Relaxed structures from a DFT study of interstitial H near the interface of Al2O3 on 4H-SiC(0001)

They can include metastable forms and reference structures, such as a clean host or a free molecule. Learned potentials proposed many of the starting structures, and made any amorphous part.

A periodic cell (Al50C75H5O81Si75, charge -1), relaxed in r2SCAN:
286
Lattice="11.0974 0 0 -0.4268 11.0892 0 0.2194 0.2714 24.2736" pbc="T T T"
C 8.169 0.784 0.12
C 10.318 3.066 0.215
C 7.307 3.734 0.207
C 4.273 4.425 0.169
C 6.477 6.643 0.218
C 0.429 8.194 0.202
C 5.577 9.616 0.173
C 0.048 0.077 0.288
C 5.166 1.503 0.307
C 3.422 7.499 0.27
C 8.669 8.901 0.256
C 2.578 10.463 0.278
C 2.204 2.323 0.372
C 1.284 5.223 0.372
C 9.452 5.967 0.417
Si 6.475 0.253 0.805
Si 8.597 2.509 0.793
Si 5.6 3.256 0.838
Si 4.732 6.176 0.765
Si 6.883 8.388 0.789
Si 0.449 1.826 0.883
Si 7.724 5.437 0.901
Si 1.696 7.003 0.867
Si 3.915 9.194 0.896
Si 0.864 9.885 0.882
Si 8.991 10.67 0.856
Si 3.483 1.058 0.979
Si 2.63 4.042 1
Si 10.696 4.728 1.048
Si 9.905 7.687 0.986
C 6.461 0.286 2.721
C 8.593 2.512 2.722
C 5.597 3.257 2.739
C 4.73 6.214 2.699
C 6.9 8.429 2.706
C 3.466 1.046 2.819
C 0.483 1.793 2.772
C 2.612 4.014 2.841
C 7.728 5.461 2.782
C 1.743 6.958 2.768
C 9.873 7.697 2.836
C 3.883 9.195 2.764
C 0.906 9.916 2.769
C 9.016 10.657 2.751
C 10.71 4.731 2.872
Si 1.75 0.549 3.418
Si 9.861 1.294 3.396
Si 6.885 2.019 3.37
Si 3.91 2.777 3.433
Si 8.992 4.226 3.436
Si 6.014 4.983 3.386
Si 3.041 5.749 3.418
Si 8.152 7.194 3.408
Si 5.178 7.94 3.356
Si 2.182 8.684 3.409
Si 10.293 9.43 3.419
Si 7.309 10.152 3.379
Si 4.337 10.898 3.416
Si 0.901 3.502 3.458
Si 0.052 6.467 3.459
C 1.755 0.55 5.303
C 9.864 1.294 5.293
C 6.876 2.025 5.277
C 3.903 2.765 5.306
C 0.903 3.502 5.323
C 9.008 4.239 5.319
C 6.022 4.985 5.275
C 3.041 5.736 5.305
C 0.048 6.464 5.325
C 8.152 7.204 5.298
C 5.174 7.946 5.257
C 2.186 8.686 5.293
C 10.294 9.432 5.303
C 7.306 10.156 5.277
C 4.322 10.894 5.3
Si 6.454 0.299 5.92
Si 3.469 1.039 5.931
Si 0.476 1.78 5.939
Si 8.575 2.518 5.934
Si 5.604 3.269 5.94
Si 2.616 3.993 5.93
Si 7.727 5.477 5.93
Si 4.761 6.226 5.916
Si 1.753 6.967 5.937
Si 9.862 7.702 5.933
Si 6.872 8.436 5.922
Si 3.894 9.163 5.943
Si 0.908 9.912 5.935
Si 9.008 10.658 5.922
Si 10.725 4.738 5.966
C 6.443 0.296 7.804
C 3.468 1.028 7.811
C 0.474 1.773 7.82
C 8.574 2.522 7.82
C 5.593 3.288 7.822
C 2.607 3.943 7.778
C 10.751 4.745 7.841
C 7.751 5.486 7.81
C 4.809 6.239 7.769
C 1.72 6.992 7.785
C 9.856 7.71 7.808
C 6.874 8.444 7.81
C 3.884 9.141 7.833
C 0.906 9.914 7.817
C 9.006 10.661 7.805
Si 8.139 0.792 8.438
Si 5.176 1.556 8.424
Si 2.193 2.263 8.435
Si 10.294 3.02 8.438
Si 9.46 5.978 8.446
Si 6.473 6.711 8.447
Si 0.467 8.186 8.442
Si 8.574 8.934 8.44
Si 10.722 11.137 8.435
Si 7.299 3.78 8.454
Si 4.252 4.573 8.472
Si 1.442 5.255 8.488
Si 3.442 7.337 8.489
Si 5.581 9.655 8.462
Si 2.622 10.393 8.452
H 3.048 5.723 9.053
C 8.122 0.784 10.338
C 5.179 1.551 10.303
C 10.274 2.988 10.324
C 9.457 6.003 10.324
C 6.469 6.706 10.345
C 0.483 8.168 10.349
C 8.573 8.94 10.321
C 10.727 11.119 10.321
C 2.199 2.281 10.356
C 7.328 3.797 10.379
C 4.343 4.478 10.376
C 1.315 5.202 10.402
C 3.461 7.461 10.399
C 5.588 9.661 10.379
C 2.611 10.426 10.365
Si 0.478 1.765 10.902
Si 8.561 2.505 10.895
Si 5.629 3.265 10.931
Si 8.998 10.657 10.907
Si 6.408 0.3 10.981
Si 3.487 1.069 10.955
Si 2.626 4.006 10.96
Si 10.688 4.728 10.955
Si 7.787 5.544 11.036
Si 4.767 6.221 10.972
Si 1.753 6.921 10.983
Si 9.859 7.724 10.96
Si 6.873 8.424 11
Si 3.88 9.175 10.975
Si 0.908 9.886 10.952
H 0.503 1.712 12.38
O 10.569 4.664 12.542
H 4.759 6.196 12.468
O 9.075 10.734 12.546
O 6.195 0.377 12.624
O 3.631 1.164 12.64
O 8.443 2.436 12.566
O 5.624 3.187 12.612
O 9.747 7.9 12.62
O 6.912 8.292 12.604
O 3.757 9.283 12.635
O 0.886 9.697 12.607
O 2.77 4.01 12.65
O 8 5.702 12.677
O 1.821 6.88 12.657
Al 4.252 10.859 13.484
Al 4.024 2.913 13.555
Al 8.115 7.427 13.554
Al 9.565 1.054 13.744
Al 6.906 2.34 13.736
Al 9.342 4.106 13.659
Al 2.017 8.501 13.673
Al 10.163 9.442 13.683
Al 2.553 5.436 13.925
O 10.321 2.627 14.148
O 10.472 11.127 14.42
O 7.966 1.026 14.614
O 5.121 1.931 14.638
O 7.729 3.76 14.598
O 8.699 8.912 14.622
O 2.713 10.157 14.618
O 3.939 4.403 14.735
O 2.886 7.097 14.738
O 0.473 8.772 14.779
O 2.022 1.681 14.9
Al 1.088 11.056 14.866
O 1.267 4.562 14.967
Al 0.703 2.814 15.056
O 9.755 5.232 15.057
O 5.156 10.461 15.145
O 7.618 6.824 15.243
Al 7.937 5.137 15.722
Al 6.685 11.182 15.783
Al 0.133 5.502 15.974
Al 3.821 9.62 16.066
Al 8.144 8.386 16.219
Al 4.731 1.382 16.252
Al 4.436 4.405 16.419
Al 2.84 7.17 16.491
O 10.953 2.402 16.641
O 0.971 6.898 16.631
Al 0.369 8.626 16.6
O 0.581 10.675 16.62
O 6.224 4.393 16.764
O 4.531 8.007 16.829
O 6.392 1.385 16.898
O 2.312 8.888 16.863
O 7.366 10.017 16.905
O 3.472 11.123 17.038
O 4.047 2.784 17.139
O 9.7 8.463 17.155
O 8.872 5.064 17.32
O 3.249 5.542 17.273
Al 0.228 0.945 17.548
O 0.334 4.716 17.638
Al 6.843 2.954 17.687
O 7.287 7.449 17.721
Al 10.027 3.578 17.75
Al 1.917 10.45 17.858
O 8.52 2.626 18.082
Al 5.624 7.78 18.209
O 1.835 1.111 18.372
Al 1.868 5.18 18.411
Al 8.636 6.476 18.359
O 9.652 11.236 18.54
Al 3.271 2.123 18.578
O 0.577 9.069 18.622
Al 7.118 10.314 18.685
O 5.539 9.485 18.89
Al 9.897 9.07 18.979
O 10.614 2.638 19.244
O 2.37 3.566 19.201
Al 9.143 1.47 19.398
O 6.157 3.46 19.357
O 9.819 7.235 19.419
O 2.681 10.017 19.364
O 4.595 1.192 19.475
O 5.355 6.459 19.518
O 7.362 0.814 19.554
O 8.184 9.3 19.611
O 1.688 6.444 19.682
Al 4.301 10.473 19.67
O 8.129 5.508 19.766
Al 1.779 8.422 19.83
Al 6.468 5.115 19.943
Al 1.003 2.843 20.108
Al 5.918 2.046 20.451
O 3.387 8.137 20.59
Al 9.431 6.283 20.922
O 10.205 9.703 20.939
O 1.512 1.37 21.032
Al 4.423 6.897 21.066
O 9.613 1.162 21.198
O 0.677 4.185 21.184
Al 1.503 5.815 21.428
Al 8.519 9.185 21.408
O 4.517 10.33 21.433
Al 11.151 0.264 21.483
O 1.366 9.077 21.519
O 4.42 2.558 21.6
O 3.42 5.471 21.596
O 11.018 6.843 21.733
O 8.282 7.395 21.709
O 7.204 2.339 21.788
O 6.444 5.146 21.781
O 5.732 7.882 21.849
O 9.249 4.687 22.01
Al 3.025 9.335 22.035
O 7.271 10.361 21.964
Al 2.979 1.443 22.121
Al 8.26 0.943 22.384
Al 7.657 3.955 22.52
Al -0.004 8.518 22.534
Al 5.756 9.601 22.485
Al 3.934 4.065 22.616
Al 6.884 6.785 22.569
Al 10.844 4.201 22.734
O 2.748 10.96 23.022
O 0.385 0.352 23.135
O 3.518 8.033 23.11
O 9.368 9.147 23.111
O 2.596 2.819 23.168
O 1.229 5.257 23.215
H 5.361 1.762 23.487
H 9.722 6.289 23.604

A periodic cell (Al50C75H5O81Si75, charge +1), relaxed in HSE06:
286
Lattice="11.0974 0 0 -0.4268 11.0892 0 0.2194 0.2714 24.2736" pbc="T T T"
C 8.171 0.784 0.121
C 10.318 3.071 0.223
C 7.306 3.733 0.213
C 4.274 4.424 0.177
C 6.478 6.642 0.223
C 0.429 8.196 0.205
C 8.672 8.9 0.25
C 5.579 9.614 0.182
C 0.049 0.078 0.285
C 5.167 1.506 0.317
C 3.422 7.505 0.279
C 2.581 10.469 0.269
C 2.207 2.325 0.366
C 1.283 5.222 0.363
C 9.453 5.966 0.428
Si 6.48 0.254 0.795
Si 8.6 2.509 0.787
Si 5.601 3.258 0.841
Si 4.732 6.176 0.758
Si 6.89 8.387 0.782
Si 0.452 1.829 0.877
Si 7.724 5.435 0.899
Si 1.694 7.002 0.858
Si 3.914 9.2 0.895
Si 0.866 9.887 0.875
Si 8.993 10.669 0.85
Si 3.482 1.063 0.977
Si 2.628 4.043 0.996
Si 9.908 7.688 0.984
Si 10.699 4.728 1.051
C 6.469 0.289 2.718
C 8.597 2.511 2.723
C 4.731 6.21 2.701
C 6.908 8.427 2.706
C 3.466 1.051 2.824
C 0.487 1.793 2.775
C 5.598 3.259 2.751
C 2.612 4.014 2.846
C 7.728 5.459 2.788
C 1.745 6.954 2.771
C 9.879 7.695 2.842
C 3.889 9.196 2.781
C 0.909 9.916 2.772
C 9.02 10.657 2.752
C 10.714 4.731 2.885
Si 5.193 7.927 3.323
Si 1.75 0.55 3.41
Si 9.865 1.293 3.387
Si 6.891 2.022 3.357
Si 3.908 2.781 3.43
Si 8.993 4.223 3.427
Si 6.015 4.984 3.383
Si 3.042 5.747 3.407
Si 8.16 7.19 3.398
Si 2.174 8.678 3.385
Si 10.295 9.43 3.41
Si 7.315 10.152 3.365
Si 4.345 10.916 3.382
Si 0.905 3.5 3.456
Si 0.056 6.466 3.456
C 5.198 7.922 5.248
C 1.756 0.549 5.303
C 9.867 1.293 5.29
C 6.882 2.026 5.268
C 3.899 2.767 5.317
C 0.909 3.501 5.334
C 9.005 4.237 5.315
C 6.017 4.988 5.286
C 3.043 5.731 5.305
C 0.06 6.465 5.336
C 8.162 7.199 5.293
C 2.197 8.68 5.295
C 10.301 9.429 5.303
C 7.31 10.153 5.269
C 4.335 10.921 5.283
Si 3.951 9.183 5.721
Si 6.474 0.307 5.899
Si 3.458 1.046 5.925
Si 0.474 1.778 5.935
Si 8.579 2.515 5.922
Si 5.611 3.261 5.916
Si 2.616 4 5.937
Si 10.716 4.732 5.943
Si 7.727 5.476 5.92
Si 4.745 6.21 5.922
Si 1.764 6.942 5.941
Si 9.868 7.701 5.925
Si 6.895 8.431 5.902
Si 0.903 9.922 5.925
Si 9.013 10.658 5.912
H 2.981 8.928 7.172
C 6.431 0.289 7.783
C 3.46 1.046 7.811
C 0.476 1.771 7.819
C 8.565 2.511 7.811
C 5.611 3.263 7.803
C 2.613 4 7.823
C 10.712 4.73 7.824
C 7.732 5.482 7.8
C 4.746 6.214 7.814
C 1.761 6.946 7.833
C 9.86 7.704 7.801
C 6.857 8.428 7.787
C 0.912 9.904 7.819
C 8.999 10.654 7.796
C 3.827 9.152 7.859
Si 8.135 0.785 8.437
Si 5.172 1.542 8.427
Si 10.275 2.996 8.438
Si 4.326 4.481 8.445
Si 9.435 5.982 8.444
Si 8.572 8.93 8.434
Si 5.612 9.664 8.429
Si 10.71 11.131 8.437
Si 2.183 2.281 8.454
Si 7.311 3.773 8.457
Si 1.319 5.213 8.466
Si 6.458 6.698 8.453
Si 3.459 7.374 8.521
Si 0.465 8.173 8.462
Si 2.566 10.471 8.521
C 8.103 0.775 10.328
C 5.167 1.549 10.293
C 10.26 2.979 10.314
C 4.324 4.482 10.337
C 9.449 5.999 10.311
C 6.456 6.699 10.329
C 0.474 8.159 10.349
C 8.559 8.935 10.306
C 5.558 9.642 10.318
C 10.717 11.111 10.316
C 2.191 2.278 10.361
C 7.318 3.797 10.368
C 1.318 5.198 10.369
C 3.446 7.424 10.384
C 2.593 10.431 10.389
Si 0.464 1.758 10.903
Si 8.544 2.498 10.902
Si 5.622 3.261 10.924
Si 10.673 4.719 10.941
Si 8.984 10.653 10.907
Si 6.387 0.283 10.965
Si 3.485 1.076 10.98
Si 2.62 4.001 10.956
Si 7.778 5.545 11.033
Si 4.768 6.204 10.963
Si 1.731 6.909 10.987
Si 9.841 7.72 10.962
Si 6.861 8.416 10.98
Si 3.865 9.158 10.964
Si 0.885 9.875 10.97
H 0.491 1.709 12.376
O 10.555 4.66 12.52
H 4.755 6.174 12.451
O 9.064 10.736 12.535
O 6.156 0.296 12.584
O 3.636 1.164 12.648
O 8.427 2.434 12.559
O 5.616 3.189 12.591
O 2.783 4.019 12.632
O 1.811 6.867 12.642
O 9.727 7.904 12.608
O 6.888 8.302 12.575
O 3.76 9.248 12.605
O 0.872 9.668 12.604
O 7.971 5.737 12.652
Al 8.086 7.439 13.548
Al 4.241 10.81 13.475
Al 4.031 2.911 13.565
Al 9.376 4.089 13.683
Al 1.979 8.47 13.699
Al 10.152 9.429 13.698
Al 9.557 1.036 13.752
Al 6.912 2.383 13.771
Al 2.547 5.409 13.951
O 10.332 2.604 14.133
O 10.473 11.11 14.405
O 7.948 1.029 14.596
O 5.158 1.969 14.64
O 7.752 3.783 14.583
O 8.675 8.913 14.608
O 2.704 10.124 14.59
O 3.933 4.392 14.733
O 2.863 7.075 14.729
O 0.454 8.756 14.783
O 2.022 1.666 14.884
Al 1.083 11.046 14.884
O 1.261 4.538 14.964
Al 0.703 2.789 15.068
O 9.774 5.216 15.059
O 5.134 10.478 15.136
O 7.629 6.821 15.232
Al 7.96 5.144 15.728
Al 6.678 11.182 15.778
Al 0.142 5.481 15.992
Al 3.81 9.616 16.067
Al 4.744 1.374 16.243
Al 8.144 8.383 16.219
Al 4.444 4.388 16.421
Al 2.836 7.161 16.49
O 10.951 2.386 16.639
O 0.973 6.885 16.631
Al 0.368 8.612 16.613
O 0.575 10.675 16.624
O 6.232 4.372 16.755
O 4.521 8.009 16.821
O 2.3 8.882 16.843
O 6.401 1.379 16.894
O 7.359 10.013 16.893
O 3.461 11.123 17.019
O 4.051 2.769 17.134
O 9.698 8.455 17.151
O 8.889 5.069 17.32
O 3.253 5.531 17.264
Al 0.23 0.945 17.576
O 0.348 4.696 17.642
Al 6.849 2.945 17.696
O 7.287 7.446 17.707
Al 10.037 3.566 17.758
Al 1.914 10.44 17.856
O 8.529 2.626 18.094
Al 5.625 7.781 18.197
O 1.843 1.092 18.386
Al 1.881 5.162 18.414
Al 8.639 6.482 18.36
O 9.652 11.217 18.545
Al 3.278 2.106 18.575
O 0.576 9.062 18.623
Al 7.122 10.311 18.68
O 5.544 9.479 18.887
Al 9.892 9.072 18.975
O 10.636 2.603 19.233
O 2.378 3.549 19.203
O 2.699 9.98 19.341
Al 9.147 1.454 19.401
O 6.162 3.457 19.359
O 9.815 7.242 19.423
O 4.598 1.181 19.481
O 5.359 6.456 19.509
O 7.368 0.809 19.552
O 8.187 9.303 19.614
O 1.695 6.428 19.681
Al 4.306 10.462 19.672
O 8.131 5.515 19.766
Al 1.777 8.415 19.837
Al 6.475 5.114 19.941
Al 1.013 2.83 20.115
Al 5.92 2.044 20.45
O 3.369 8.117 20.621
Al 9.428 6.291 20.923
Al 4.426 6.881 21.048
O 10.204 9.692 20.967
O 1.517 1.363 21.053
O 9.615 1.151 21.203
O 0.679 4.173 21.194
Al 1.505 5.806 21.422
Al 8.512 9.184 21.409
O 4.504 10.317 21.437
Al 11.153 0.258 21.495
O 1.366 9.093 21.522
O 4.422 2.549 21.61
O 3.423 5.467 21.607
O 11.023 6.839 21.733
O 8.279 7.397 21.716
O 7.204 2.335 21.791
O 6.444 5.14 21.78
O 5.721 7.865 21.856
O 9.246 4.693 22.018
Al 3.024 9.323 22.041
O 7.261 10.352 21.974
Al 2.988 1.438 22.128
Al 8.255 0.936 22.375
Al 7.657 3.953 22.515
Al -0.014 8.526 22.518
Al 5.744 9.585 22.485
Al 3.943 4.059 22.614
Al 6.883 6.777 22.565
Al 10.839 4.213 22.734
O 2.761 10.959 23.048
O 0.383 0.337 23.148
O 3.532 8.064 23.148
O 9.356 9.139 23.13
O 2.612 2.809 23.189
O 1.226 5.257 23.227
H 5.36 1.776 23.497
H 9.725 6.284 23.614

A periodic cell (Al50C75H5O81Si75, charge +1), relaxed in HSE06:
286
Lattice="11.0974 0 0 -0.4268 11.0892 0 0.2194 0.2714 24.2736" pbc="T T T"
C 8.159 0.779 0.123
C 10.308 3.065 0.222
C 7.297 3.729 0.212
C 4.265 4.42 0.177
C 6.467 6.638 0.225
C 0.416 8.193 0.203
C 5.568 9.609 0.183
C 0.038 0.073 0.287
C 5.157 1.499 0.317
C 3.411 7.5 0.276
C 8.659 8.895 0.252
C 2.57 10.463 0.269
C 2.198 2.318 0.365
C 1.272 5.218 0.362
C 9.443 5.962 0.427
Si 6.468 0.247 0.801
Si 8.589 2.503 0.788
Si 5.591 3.251 0.837
Si 4.72 6.173 0.758
Si 6.876 8.384 0.787
Si 0.442 1.823 0.876
Si 7.714 5.431 0.897
Si 1.681 7 0.855
Si 3.902 9.194 0.898
Si 0.856 9.882 0.879
Si 8.982 10.664 0.853
Si 3.472 1.054 0.98
Si 2.617 4.036 0.991
Si 10.688 4.723 1.049
Si 9.896 7.684 0.983
C 6.453 0.28 2.725
C 8.584 2.506 2.724
C 5.587 3.25 2.747
C 4.717 6.208 2.705
C 6.89 8.422 2.713
C 3.457 1.042 2.826
C 0.475 1.787 2.775
C 2.599 4.005 2.84
C 7.717 5.455 2.787
C 1.728 6.954 2.766
C 9.864 7.692 2.841
C 3.873 9.19 2.776
C 0.898 9.91 2.774
C 9.006 10.652 2.756
C 10.701 4.726 2.883
Si 5.17 7.937 3.339
Si 1.739 0.542 3.412
Si 9.854 1.287 3.388
Si 6.879 2.01 3.357
Si 3.897 2.772 3.424
Si 8.981 4.218 3.426
Si 6.005 4.975 3.365
Si 3.017 5.742 3.384
Si 8.145 7.188 3.397
Si 2.169 8.677 3.401
Si 10.284 9.427 3.412
Si 7.301 10.147 3.371
Si 4.329 10.896 3.407
Si 0.892 3.493 3.452
Si 0.041 6.464 3.453
C 1.747 0.544 5.303
C 9.857 1.289 5.292
C 6.872 2.013 5.27
C 3.89 2.765 5.311
C 0.895 3.495 5.331
C 8.99 4.233 5.318
C 6.009 4.975 5.277
C 3.001 5.721 5.285
C 0.041 6.46 5.332
C 8.146 7.196 5.295
C 5.16 7.926 5.265
C 2.173 8.675 5.3
C 10.286 9.427 5.302
C 7.296 10.146 5.279
C 4.315 10.892 5.298
Si 4.703 6.181 5.793
Si 6.448 0.29 5.909
Si 3.457 1.035 5.918
Si 0.468 1.77 5.931
Si 8.569 2.508 5.922
Si 5.604 3.246 5.905
Si 2.602 3.991 5.923
Si 10.707 4.73 5.938
Si 7.719 5.478 5.915
Si 1.74 6.96 5.937
Si 9.855 7.701 5.922
Si 6.877 8.428 5.904
Si 3.878 9.17 5.913
Si 0.895 9.91 5.926
Si 9.002 10.654 5.914
H 5.266 7.134 7.343
C 6.443 0.292 7.796
C 3.463 1.048 7.802
C 0.483 1.78 7.816
C 8.571 2.513 7.812
C 5.62 3.273 7.795
C 2.63 4.023 7.811
C 10.718 4.73 7.822
C 7.739 5.475 7.806
C 4.723 6.273 7.796
C 1.738 6.951 7.824
C 9.855 7.705 7.801
C 6.867 8.423 7.812
C 3.882 9.173 7.816
C 0.905 9.905 7.812
C 9.004 10.66 7.8
Si 8.139 0.787 8.44
Si 5.174 1.536 8.422
Si 2.196 2.281 8.444
Si 10.283 2.997 8.436
Si 4.343 4.471 8.431
Si 9.454 5.983 8.447
Si 8.583 8.94 8.441
Si 10.723 11.135 8.435
Si 7.322 3.765 8.461
Si 1.324 5.226 8.462
Si 6.574 6.706 8.542
Si 3.396 7.485 8.486
Si 0.458 8.184 8.452
Si 5.591 9.666 8.469
Si 2.602 10.422 8.452
C 8.116 0.784 10.332
C 5.175 1.559 10.29
C 2.201 2.289 10.349
C 10.269 2.986 10.312
C 4.335 4.506 10.31
C 9.454 6.004 10.315
C 0.476 8.166 10.341
C 8.569 8.943 10.315
C 10.728 11.12 10.315
C 7.325 3.801 10.371
C 1.324 5.209 10.363
C 6.469 6.707 10.373
C 3.444 7.452 10.361
C 5.583 9.658 10.366
C 2.606 10.431 10.353
Si 0.476 1.766 10.899
Si 8.556 2.502 10.903
Si 5.626 3.27 10.921
Si 2.624 4.011 10.942
Si 10.684 4.723 10.943
Si 4.753 6.228 10.95
Si 8.999 10.663 10.91
Si 6.402 0.302 10.98
Si 3.488 1.073 10.958
Si 1.737 6.924 10.979
Si 9.853 7.728 10.965
Si 6.877 8.442 11.014
Si 3.873 9.18 10.965
Si 0.904 9.883 10.955
Si 7.797 5.537 11.055
H 0.51 1.723 12.372
H 4.726 6.192 12.435
O 10.562 4.658 12.521
O 9.073 10.739 12.539
O 6.172 0.354 12.604
O 3.633 1.165 12.629
O 8.432 2.442 12.558
O 5.608 3.202 12.586
O 2.795 4.031 12.615
O 1.824 6.877 12.632
O 9.742 7.903 12.611
O 6.909 8.296 12.604
O 3.763 9.269 12.608
O 0.887 9.673 12.592
O 7.994 5.722 12.67
Al 4.245 10.838 13.482
Al 4.021 2.909 13.559
Al 8.112 7.435 13.566
Al 9.369 4.087 13.678
Al 1.995 8.486 13.689
Al 10.168 9.433 13.698
Al 9.566 1.036 13.759
Al 6.907 2.361 13.755
Al 2.551 5.417 13.945
O 10.335 2.606 14.129
O 10.486 11.115 14.403
O 7.957 1.024 14.6
O 5.142 1.951 14.627
O 7.744 3.771 14.581
O 8.697 8.908 14.617
O 2.711 10.141 14.593
O 3.932 4.39 14.728
O 2.871 7.081 14.724
O 0.468 8.764 14.777
O 2.031 1.68 14.877
Al 1.093 11.057 14.886
O 1.263 4.546 14.954
Al 0.706 2.796 15.064
O 9.771 5.209 15.057
O 5.142 10.476 15.137
O 7.636 6.818 15.239
Al 7.954 5.134 15.727
Al 6.682 11.183 15.781
Al 0.141 5.484 15.985
Al 3.815 9.618 16.067
Al 4.742 1.376 16.242
Al 8.149 8.384 16.225
Al 4.441 4.39 16.418
Al 2.836 7.163 16.485
O 10.955 2.386 16.634
O 0.973 6.888 16.622
Al 0.372 8.616 16.608
O 0.58 10.682 16.624
O 6.231 4.374 16.752
O 4.522 8.009 16.822
O 2.302 8.884 16.841
O 6.4 1.385 16.888
O 7.361 10.013 16.895
O 3.464 11.125 17.02
O 4.051 2.771 17.132
O 9.703 8.459 17.151
O 8.885 5.064 17.319
O 3.251 5.533 17.26
Al 0.231 0.95 17.58
O 0.347 4.698 17.635
Al 6.85 2.947 17.695
O 7.287 7.447 17.711
Al 10.037 3.565 17.753
Al 1.916 10.442 17.857
O 8.53 2.624 18.092
Al 5.624 7.78 18.2
O 1.845 1.095 18.387
Al 1.88 5.163 18.413
Al 8.634 6.475 18.361
O 9.654 11.216 18.546
Al 3.28 2.109 18.575
O 0.576 9.061 18.622
Al 7.121 10.308 18.682
O 5.543 9.478 18.889
Al 9.893 9.067 18.974
O 10.639 2.599 19.226
O 2.377 3.55 19.202
O 2.697 9.983 19.343
Al 9.146 1.452 19.399
O 6.159 3.456 19.357
O 9.811 7.237 19.421
O 7.367 0.808 19.549
O 4.598 1.18 19.48
O 5.355 6.455 19.51
O 8.187 9.302 19.614
O 1.691 6.426 19.68
Al 4.304 10.461 19.674
O 8.126 5.509 19.766
Al 1.776 8.414 19.836
Al 6.469 5.113 19.943
Al 1.013 2.827 20.113
Al 5.917 2.043 20.449
O 3.369 8.117 20.615
Al 9.422 6.287 20.923
O 10.201 9.688 20.973
O 1.511 1.36 21.054
Al 4.42 6.879 21.052
O 9.61 1.151 21.202
O 0.673 4.169 21.191
Al 1.497 5.804 21.422
Al 8.506 9.181 21.411
O 4.499 10.317 21.44
Al 11.146 0.256 21.496
O 1.362 9.084 21.52
O 4.416 2.546 21.608
O 3.415 5.464 21.606
O 11.015 6.836 21.733
O 8.272 7.393 21.713
O 7.198 2.332 21.79
O 6.438 5.138 21.781
O 5.716 7.865 21.858
O 9.239 4.689 22.017
Al 3.019 9.319 22.041
O 7.255 10.351 21.971
Al 2.984 1.433 22.128
Al 8.249 0.933 22.376
Al 7.651 3.95 22.515
Al -0.023 8.526 22.517
Al 5.739 9.584 22.487
Al 3.935 4.055 22.613
Al 6.876 6.776 22.566
Al 10.832 4.206 22.732
O 2.75 10.954 23.047
O 3.523 8.053 23.143
O 9.342 9.133 23.132
O 0.368 0.327 23.15
O 2.605 2.803 23.187
O 1.216 5.251 23.225
H 5.351 1.764 23.497
H 9.716 6.28 23.613
